Relaxed structures from a DFT study of gaseous SiEt(OMe)2; name: ethyldimethoxosilicon

They can include metastable forms and fragments. An ion may have rearranged or come apart. Learned potentials proposed many of the starting structures.

The neutral form of SiEt(OMe)2 (4 C, 11 H, 2 O and 1 Si atoms, doublet), relaxed in ωB97X-D3(BJ):
18
pbc="F F F"
Si 0.458 -0.264 0.791
C -1.038 1.939 -0.202
C 0.056 1.573 0.814
H -0.734 1.677 -1.228
H -1.263 3.017 -0.182
H -1.969 1.392 0.011
H -0.252 1.839 1.839
H 0.984 2.137 0.617
C 1.966 -0.264 -1.467
O 0.861 -0.765 -0.737
H 2.916 -0.431 -0.931
H 2.013 -0.79 -2.432
H 1.862 0.817 -1.665
C -1.175 -2.43 0.942
O -0.934 -1.051 1.174
H -1.071 -2.677 -0.127
H -0.477 -3.06 1.52
H -2.202 -2.659 1.266

The cation of SiEt(OMe)2 (4 C, 11 H, 2 O and 1 Si atoms, charge +1, singlet), relaxed in ωB97X-D3(BJ):
18
pbc="F F F"
Si 0.185 0.186 -0.233
C -1.6 2.385 -0.281
C -0.285 1.835 -0.852
H -2.451 1.734 -0.524
H -1.799 3.377 -0.709
H -1.554 2.49 0.812
H 0.575 2.496 -0.638
H -0.309 1.75 -1.954
C 2.328 -1.631 -0.623
O 1.502 -0.458 -0.782
H 2.052 -2.357 -1.398
H 3.37 -1.316 -0.758
H 2.193 -2.063 0.378
C -0.839 -1.755 1.548
O -0.744 -0.513 0.818
H -0.23 -2.533 1.068
H -0.497 -1.576 2.575
H -1.895 -2.052 1.551

The anion of SiEt(OMe)2 (4 C, 11 H, 2 O and 1 Si atoms, charge -1, singlet), relaxed in ωB97X-D3(BJ):
18
pbc="F F F"
Si 0.822 0.754 -0.217
C 1.485 -1.968 -0.982
C 0.455 -0.863 -1.237
H 2.509 -1.606 -1.189
H 1.476 -2.278 0.078
H 1.324 -2.876 -1.595
H -0.568 -1.227 -1.024
H 0.462 -0.576 -2.305
C -0.582 -0.571 1.747
O 0.56 0.163 1.407
H -1.496 -0.171 1.266
H -0.732 -0.54 2.846
H -0.498 -1.64 1.457
C -1.048 2.711 -0.036
O -0.751 1.452 -0.555
H -1.396 2.66 1.019
H -1.856 3.186 -0.629
H -0.168 3.39 -0.052
